Relaxed structures: amorphous Hf66Al19Zr15 oxynitride with 50% N

A learned potential made each cell by melting and quenching, and DFT then relaxed it at 0 K.

A cell of the glass, with its volume free (Al7Hf25N29O29Zr6), relaxed in r2SCAN+rVV10:
96
Lattice="10.6136 0 0 0 10.6136 0 0 0 10.6136" pbc="T T T"
Hf 8.298 8.64 0.192
Al 1.263 2.103 0.25
O 3.013 2.907 0.337
N 7.155 10.438 0.498
Hf 9.946 5.96 0.626
Al 3.523 7.776 0.568
Hf 4.22 4.592 0.757
N 6.631 7.656 0.964
Zr 0.457 9.471 1.152
N 1.721 0.608 1.347
O 8.259 2.138 1.36
O 4.359 0.121 1.509
Al 5.597 9.3 1.502
Hf 7.06 3.685 1.739
O 8.414 5.198 1.735
N 9.712 7.823 1.714
O 0.825 2.974 1.845
Hf 3.553 1.814 2.12
O 0.818 5.816 2.09
N 5.717 5.339 2.266
N 4.064 8.035 2.252
O 5.272 2.767 2.373
O 3.205 4.665 2.568
Hf 7.171 6.65 2.695
Hf 7.728 0.756 2.935
N 9.624 10.594 2.853
Hf 0.646 1.269 3.093
O 1.33 9.123 3.064
O 6.41 9.791 3.084
Zr 1.332 4.295 3.36
Hf 0.402 7.319 3.462
Al 2.996 8.741 3.537
Hf 4.215 6.207 3.571
N 7.604 2.965 3.699
N 2.551 1.859 3.876
O 10.548 2.926 4.213
O 5.888 7.386 4.194
N 2.431 7.095 4.443
O 10.512 5.451 4.463
O 7.704 5.601 4.606
Hf 5.82 3.204 4.671
O 5.222 1.339 4.797
N 3.825 9.602 4.922
Hf 9.706 9.905 4.949
N 7.891 0.234 4.993
O 0.594 0.522 5.092
Al 3.562 0.801 5.089
Zr 8.911 3.967 5.174
Zr 6.104 9.536 5.228
N 4.783 5.058 5.31
N 10.275 7.959 5.299
O 2.012 4.215 5.445
Hf 1.139 2.365 5.957
Zr 6.417 6.295 6.051
O 7.592 8.15 6.075
Hf 0.506 6.333 6.279
N 7.006 3.227 6.414
Hf 3.241 8.136 6.378
Al 3.383 4.776 6.548
N 2.806 1.336 6.616
Hf 7.915 1.384 6.787
N 9.739 2.552 6.75
O 5.11 7.84 6.758
O 6.206 10.597 7.01
N 9.452 5.441 7.118
N 2.474 6.265 7.231
O 9.622 10.087 7.213
Hf 8.835 8.21 7.654
O 1.529 3.357 7.824
O 4.327 3.769 7.837
O 2.529 9.158 7.895
O 0.304 7.786 8.005
N 6.53 5.737 8.153
Hf 3.082 2.134 8.341
Hf 6.342 3.622 8.474
Hf 10.288 3.738 8.512
Hf 0.722 9.902 8.496
Al 8.319 5.637 8.587
N 7.372 1.593 8.798
N 7.209 8.687 8.86
Hf 1.872 6.72 9.148
Zr 6.112 10.448 9.083
N 1.725 0.878 9.338
O 4.453 1.015 9.346
O 8.347 4.059 9.315
Hf 5.884 7.276 9.6
N 0.612 5.285 9.734
N 8.879 6.953 9.681
O 10.315 2.394 10.046
N 9.878 9.988 10.092
N 3.798 6.228 10.224
N 4.696 8.941 10.152
Hf 8.636 1.14 10.316
Hf 3.18 10.392 10.398
O 5.865 3.79 10.515
N 1.884 8.531 10.526

A cell of the glass, with its volume free (Al8Hf26N30O31Zr6), relaxed in r2SCAN+rVV10:
101
Lattice="10.8008 0 0 0 10.8008 0 0 0 10.8008" pbc="T T T"
O 10.684 1.841 0.045
O 5.191 8.563 0.398
Zr 1.503 6.707 0.637
Hf 8.869 6.848 0.561
N 10.411 9.652 0.818
N 6.029 3.002 0.896
Hf 4.147 3.975 0.917
Hf 9.359 0.6 1.089
Hf 6.915 9.55 1.142
N 2.89 0.209 1.285
Hf 1.637 2.006 1.257
N 7.477 5.369 1.312
O 2.424 8.331 1.304
O 10.485 6.144 1.542
Al 4.072 9.122 1.727
N 7.785 7.885 1.981
O 8.77 2.299 2.13
O 4.657 5.428 2.169
Hf 1.191 9.85 2.204
O 5.37 10.399 2.192
N 3.229 2.831 2.304
O 0.268 0.886 2.517
Zr 7.249 3.529 2.537
O 1.933 5.886 2.535
O 0.7 3.519 2.679
N 8.19 10.443 2.689
Zr 6.358 6.615 2.779
Hf 4.197 1.091 3.074
N 4.611 7.949 3.157
N 0.215 8.594 3.433
Hf 0.002 5.488 3.543
Hf 8.953 8.649 3.542
Hf 3.412 6.401 3.708
N 6.177 2.095 3.786
Hf 10.085 2.39 3.758
N 2.859 10.392 3.931
N 9.227 4.268 4.02
O 6.569 4.915 4.021
Hf 2.315 3.452 4.139
Hf 7.367 0.451 4.392
O 7.456 7.305 4.464
O 3.914 4.802 4.798
N 3.648 2.091 4.863
O 9.949 6.768 4.894
N 0.863 2.213 5.068
Hf 4.243 9.095 5.051
N 1.286 4.988 5.225
O 2.493 7.601 5.234
O 8.834 1.581 5.296
Hf 5.358 3.344 5.258
Hf 0.528 8.369 5.408
N 8.767 9.562 5.399
N 5.942 10.193 5.387
Zr 8.159 5.49 5.463
Hf 2.263 0.692 5.638
O 5.208 7.563 5.925
Hf 7.009 8.446 6.22
O 7.031 4.007 6.354
N 0.782 10.12 6.414
Hf 0.344 3.514 6.703
Hf 9.637 0.049 6.807
Zr 2.248 5.927 6.847
N 3.561 10.223 6.794
N 5.299 2.252 7.036
O 9.396 4.547 6.951
N 8.236 7.016 7.179
O 0.837 7.516 7.338
Hf 5.484 0.269 7.474
O 2.112 2.229 7.494
Hf 8.006 2.565 7.477
N 7.613 0.543 7.634
N 10.07 1.985 7.747
O 3.739 4.812 7.679
Hf 2.278 9.198 7.993
N 0.946 4.951 8.065
Hf 10.03 6.193 8.159
N 6.329 8.988 8.296
Hf 3.898 2.813 8.438
O 3.446 7.372 8.537
O 9.487 9.696 8.576
Al 7.343 7.294 8.821
Hf 0.847 1.582 9.085
Al 7.783 10.036 9.069
Al 4.102 5.775 9.155
N 1.23 10.423 9.263
O 7.464 2.911 9.376
O 5.768 6.533 9.431
Al 4.892 8.382 9.398
N 4.946 1.157 9.451
O 3.65 9.652 9.491
N 8.502 5.827 9.573
O 4.867 4.202 9.737
Al 10.667 9.291 9.867
O 0.059 7.432 9.965
N 2.573 2.321 10.22
O 7.922 8.39 10.207
Al 3.431 0.437 10.299
Zr 6.896 4.687 10.263
Al 6.449 1.715 10.365
N 7.63 0.274 10.673
O 2.985 5.595 10.65

A cell of the glass, with its volume free (Al7Hf27N31O30Zr6), relaxed in r2SCAN+rVV10:
101
Lattice="10.7391 0 0 0 10.7391 0 0 0 10.7391" pbc="T T T"
N 5.813 3.962 0.018
O 0.381 4.116 0.056
Al 2.976 6.111 0.12
O 4.366 7.222 0.102
Al 9.705 10.533 0.317
N 8.527 3.499 0.445
Zr 1.05 8.462 0.352
Zr 4.004 3.155 0.49
N 7.172 6.141 0.659
Hf 6.261 10.48 0.704
Hf 2.666 0.251 1.118
O 1.621 6.694 1.087
Al 5.811 7.318 1.145
N 0.252 0.799 1.318
Hf 10.246 2.709 1.35
N 9.925 9.03 1.409
O 3.099 4.89 1.616
N 6.944 8.699 1.63
Hf 7.024 4.311 1.703
Zr 8.795 7.309 1.747
O 3.088 2.057 2.207
Al 1.247 5.419 2.249
N 1.93 9.332 2.221
N 4.462 10.426 2.171
O 10.177 5.813 2.455
O 6.843 0.85 2.632
O 0.806 3.659 2.599
N 5.333 3.53 2.734
O 4.923 6.934 2.686
O 8.902 2.981 2.981
Hf 0.05 9.979 3.045
Zr 3.852 8.784 3.202
Hf 5.004 1.548 3.321
O 7.647 5.543 3.306
Hf 7.366 9.66 3.399
Hf 4.03 5.015 3.554
O 9.034 0.076 3.842
O 1.991 5.949 3.808
N 8.646 8.061 3.76
Hf 1.899 2.406 3.87
Hf 9.403 4.656 4.04
O 0.818 0.791 4.219
Hf 8.126 1.721 4.507
Hf 6.521 6.924 4.47
N 5.837 8.953 4.489
N 3.459 1.107 4.869
N 3.004 3.809 4.894
O 0.419 9.127 4.974
O 0.283 3.467 5.111
O 3.305 9.259 5.08
N 6.191 1.359 5.176
N 4.943 5.917 5.179
O 10.212 5.957 5.474
N 8.262 3.793 5.628
Hf 1.46 5.145 5.617
Zr 9.46 8.139 5.622
Hf 1.829 10.489 5.713
Hf 4.933 10.413 5.879
N 7.688 6.873 6.141
N 8.796 1.331 6.43
Hf 3.427 2.385 6.636
O 8.271 9.422 6.637
O 2.315 6.63 6.712
N 1.437 1.487 6.941
Hf 10.344 2.488 6.925
Hf 6.804 2.745 6.941
Hf 8.755 5.294 7.033
Hf 4.191 5.47 6.989
N 5.008 3.617 7.299
O 2.37 4.142 7.311
O 5.169 8.952 7.263
O 1.778 9.39 7.519
N 3.913 0.553 7.591
O 10.393 7.572 7.656
Hf 6.909 7.994 7.696
Al 1.406 7.676 7.792
N 10.434 4.335 8.101
Hf 8.55 0.148 8.204
N 6.741 1.136 8.262
N 5.205 6.653 8.326
N 7.667 3.907 8.53
O 10.276 1.311 8.714
Hf 1.501 0.373 8.832
N 8.157 6.435 8.755
Al 5.109 0.506 8.973
O 8.081 9.018 9.037
Al 9.421 7.891 9.147
Hf 4.041 8.494 9.066
Hf 1.558 3.665 9.177
Hf 6.411 5.426 9.442
O 2.125 7.265 9.387
O 10.526 9.613 9.619
N 5.464 9.577 9.815
O 3.14 4.668 9.855
Zr 9.382 4.924 9.904
N 2.304 1.973 10.025
Hf 7.093 2.364 10.027
N 2.515 9.799 10.199
O 9.993 6.946 10.549
N 8.117 0.591 10.62
N 5.174 1.431 10.643

A cell of the glass, with its volume free (Al8Hf26N30O31Zr6), relaxed in r2SCAN+rVV10:
101
Lattice="10.8266 0 0 0 10.8266 0 0 0 10.8266" pbc="T T T"
Hf 0.983 2.164 0.049
O 2.829 5.577 0.123
N 0.38 10.776 0.059
Hf 6.79 2.205 0.232
N 0.275 4.331 0.451
N 5.805 0.29 0.695
N 9.027 8.597 0.768
O 0.54 7.14 0.891
Zr 4.013 1.481 1.125
Hf 4.579 4.514 1.083
O 8.508 3.042 1.226
O 8.323 5.865 1.268
N 2.638 2.986 1.496
O 3.973 7.551 1.526
Hf 5.225 9.236 1.71
O 0.118 1.75 1.91
N 5.814 2.908 1.876
O 6.673 7.875 1.923
Hf 1.164 5.43 2.022
Al 10.23 7.944 2.007
O 3.204 10.339 2.003
Zr 1.046 10.8 2.244
O 5.703 5.462 2.505
O 3.045 5.254 2.716
Hf 9.592 2.919 2.93
O 10.811 9.33 3.044
Hf 7.513 6.22 3.189
O 6.11 10.442 3.274
O 4.268 1.587 3.36
Zr 6.423 1.695 3.41
N 10.705 6.714 3.428
N 0.614 3.974 3.496
Hf 4.307 6.648 3.503
Hf 2.545 2.966 3.592
O 4.549 8.693 3.719
N 8.58 1.46 3.851
N 1.848 0.915 4.002
O 8.311 8.117 3.979
Hf 3.706 10.595 4.047
N 8.658 4.624 4.16
N 6.108 6.766 4.645
Zr 6.491 8.914 4.726
O 3.788 3.854 4.833
Hf 10.641 5.22 4.871
Hf 10.136 8.351 4.923
O 6.355 2.581 5.164
O 3.479 6.769 5.411
O 2.706 9.724 5.564
O 5.037 10.772 5.608
Hf 9.179 0.83 5.704
N 10.565 10.079 6.01
Hf 1.47 0.656 6.087
N 10.747 2.031 6.126
Zr 7.855 4.002 6.099
O 1.48 4.717 6.202
O 7.633 10.258 6.225
N 0.508 7.4 6.401
Al 3.739 3.605 6.535
Hf 5.311 6.516 6.531
O 8.771 7.779 6.592
Hf 6.139 1.262 6.755
N 5.847 8.468 6.759
N 9.75 4.714 6.873
N 2.5 2.234 6.994
N 8.087 2.035 7.08
Hf 2.3 6.354 7.06
Hf 3.967 9.538 7.166
N 6.802 5.28 7.256
Al 0.591 9.089 7.349
Al 7.56 8.808 7.359
N 5.121 2.768 7.534
Hf 0.604 3.324 7.46
N 3.948 5.132 7.656
Hf 9.808 6.497 7.816
N 1.951 10.213 7.954
O 3.67 7.709 8.121
N 4.96 0.16 8.322
Hf 3.649 1.866 8.76
Al 8.621 2.131 8.804
Hf 5.65 4.406 8.781
N 0.943 6.137 8.858
O 10.615 8.612 8.938
O 10.263 2.664 9.225
N 7.749 8.855 9.162
O 1.933 3.307 9.297
O 7.644 3.492 9.568
O 8.791 6.21 9.574
Hf 6.304 10.311 9.695
Al 1.86 10.258 9.822
N 8.012 0.752 9.861
Al 1.556 4.862 9.994
Al 0.839 7.588 10.037
Hf 9.406 9.914 10.183
N 4.876 2.924 10.293
Hf 3.981 7.202 10.297
O 2.295 8.569 10.256
N 2.722 0.947 10.398
N 5.554 5.808 10.414
O 5.484 8.6 10.518
Zr 9.12 4.563 10.757
Hf 7.463 7.413 10.806

A cell of the glass, with its volume free (Al7Hf27N31O30Zr6), relaxed in r2SCAN+rVV10:
101
Lattice="10.7998 0 0 0 10.7998 0 0 0 10.7998" pbc="T T T"
N 9.278 4.427 0.067
N 6.772 4.972 0.141
O 3.884 8.194 0.115
O 6.335 9.907 0.176
N 3.794 5.289 0.341
Hf 10.499 8.166 0.265
N 2.001 2.099 0.37
N 4.813 2.676 0.438
N 4 10.763 0.437
Al 8.324 6.061 0.628
N 7.783 1.41 0.663
Hf 0.008 3.033 0.698
Hf 2.6 6.941 1.048
O 10.665 0.936 1.181
Hf 5.809 1.127 1.358
Hf 7.79 3.483 1.397
N 1.349 4.414 1.446
N 6.944 7.547 1.363
O 9.105 9.388 1.384
O 1.201 8.951 1.478
Hf 5.598 5.818 1.601
Hf 4.99 9.087 1.619
Hf 1.852 0.343 1.732
Al 9.061 0.385 1.681
Hf 3.221 3.435 1.759
O 9.66 6.666 1.834
N 9.56 3.411 2.424
O 4.413 7.303 2.444
O 7.051 4.945 2.71
O 6.413 2.486 2.811
O 3.172 9.737 2.813
Hf 8.403 8.042 2.876
N 3.065 1.778 3.031
O 4.368 4.64 3.003
Zr 0.206 5.274 3.01
N 1.892 6.733 2.984
N 5.563 10.661 2.959
N 8.721 0.574 3.558
N 1.023 0.175 3.737
Al 3.954 0.26 3.785
Hf 1.566 8.697 3.776
O 10.154 8.636 3.936
Al 7.025 10.664 4.031
Hf 3.64 6.466 4.205
Hf 9.414 2.657 4.286
N 0.522 3.69 4.4
Zr 6.068 3.828 4.354
O 8.495 6.559 4.358
N 7.158 8.822 4.439
Hf 1.761 2.013 4.774
Hf 10.163 10.512 4.826
O 5.584 5.961 4.885
O 0.21 6.324 4.885
O 3.134 8.196 4.987
Al 6.939 7.024 5.073
N 7.876 3.405 5.369
O 2.805 5.222 5.476
N 3.556 0.419 5.56
O 6.607 0.418 5.646
O 10.552 1.527 5.747
N 4.954 3.06 5.908
Hf 9.672 7.538 5.879
O 0.883 9.142 5.874
Zr 0.846 5.001 6.287
Hf 7.174 9.411 6.649
N 9.196 9.593 6.562
N 1.933 2.968 6.695
Zr 5.114 1.175 6.845
N 7.464 7.36 6.767
Hf 2.469 10.041 6.842
Hf 3.73 4.288 7.012
O 10.002 3.959 7.284
Hf 8.024 3.202 7.389
N 10.598 6.663 7.477
Hf 0.356 2.286 7.765
O 1.001 0.352 7.898
N 2.192 5.505 8.019
N 3.175 8.576 8.036
O 5.241 5.368 8.056
N 6.141 10.419 8.136
Al 6.67 6.476 8.159
O 3.671 0.431 8.288
N 9.095 1.426 8.31
O 7.837 5.041 8.299
Hf 9.973 10.261 8.296
N 6.407 2.435 8.524
Hf 1.512 7.384 8.457
O 3.579 3.37 8.915
Hf 9.702 5.441 9.091
O 6.205 7.818 9.256
Zr 4.6 9.363 9.278
Hf 7.404 0.778 9.403
O 0.489 3.546 9.44
O 0.364 8.995 9.372
O 8.504 9.77 9.555
Zr 5.528 4.03 9.686
Hf 2.187 4.662 9.88
Hf 3.518 1.527 10.046
N 8.883 7.14 10.048
N 1.121 6.595 10.369
Al 7.451 8.469 10.433

A cell of the glass, with its volume free (Al8Hf26N30O31Zr6), relaxed in r2SCAN+rVV10:
101
Lattice="10.7619 0 0 0 10.7619 0 0 0 10.7619" pbc="T T T"
Al 0.357 2.846 0.008
N 1.073 1.145 0.142
N 4.224 6.748 0.312
Hf 9.833 0.484 0.671
O 3.423 3.289 0.731
Hf 7.383 3.318 0.651
Hf 6.06 7.493 0.709
Hf 9.977 5.636 0.893
Hf 2.96 0.413 1.034
Hf 6.477 10.513 1.232
N 0.954 7.248 1.385
N 0.53 4.016 1.478
Hf 2.91 7.919 1.623
Hf 4.625 4.896 1.689
O 7.522 1.493 1.906
Al 2.156 3.34 1.963
N 4.851 0.707 2.137
O 8.721 4.092 2.134
O 6.43 6.149 2.139
N 5.622 8.785 2.342
O 9.141 6.739 2.378
O 8.021 9.749 2.45
N 10.27 1.34 2.536
N 6.062 3.633 2.46
O 2.125 1.622 2.599
N 2.605 9.741 2.643
O 3.653 6.492 2.875
Al 6.016 1.904 2.97
O 10.579 9.618 3.12
Al 1.051 0.112 3.243
Hf 10.683 7.671 3.31
N 3.021 4.008 3.406
Hf 10.182 3.418 3.494
Zr 7.323 4.989 3.584
Zr 8.755 0.539 3.651
Hf 4.402 9.862 3.666
Zr 7.203 8.239 3.772
Al 2.808 5.672 4.201
O 6.81 1.188 4.377
Hf 2.703 2.217 4.563
N 1.191 6.623 4.636
N 9.155 4.818 4.695
O 6.5 6.593 4.751
N 9.312 2.195 4.864
O 9.218 7.85 4.862
N 1.43 0.451 5.02
N 4.216 0.729 5.016
O 6.479 3.946 5.176
N 6.211 9.239 5.212
O 0.998 3.052 5.475
N 3.434 8.643 5.496
O 9.243 10.489 5.464
N 3.764 5.889 5.875
Hf 5.95 0.471 6.125
Hf 9.894 6.075 6.134
Hf 10.59 1.192 6.23
O 3.521 2.965 6.206
Zr 8.207 3.28 6.238
Hf 5.217 7.464 6.182
Hf 2.869 10.416 6.309
Hf 2.105 7.258 6.458
Zr 5.046 4.263 6.578
Hf 9.307 9.023 6.775
O 0.199 7.854 6.918
O 0.994 5.345 7.064
O 8.396 7.268 7.235
N 6.567 2.118 7.345
Hf 1.918 3.457 7.403
N 9.072 4.741 7.537
O 4.588 10.607 7.515
O 1.624 1.424 7.611
N 9.311 2.101 7.664
N 5.948 5.73 7.739
O 10.497 10.414 7.705
O 2.211 9.4 8.031
O 7.694 9.993 7.963
O 4.51 7.813 8.111
N 3.677 4.035 8.485
Hf 7.794 5.988 8.694
Hf 7.842 1.205 8.78
Al 0.776 5.539 8.848
Al 9.582 3.516 8.876
O 2.209 6.646 8.927
Hf 1.193 0.07 9.095
Hf 4.318 5.929 9.147
N 0.671 3.739 9.184
Zr 4.136 9.528 9.218
Al 7.428 9.152 9.545
N 10.347 6.485 9.809
O 3.688 0.865 9.883
Hf 4.589 2.81 9.868
N 7.56 7.443 10.079
O 6.428 1.855 10.245
O 8.552 4.616 10.224
Hf 0.905 7.964 10.187
O 10.594 9.649 10.21
N 9.282 2.202 10.388
N 5.787 9.43 10.38
N 5.665 4.477 10.548
O 8.114 10.515 10.483
N 2.607 9.324 10.692
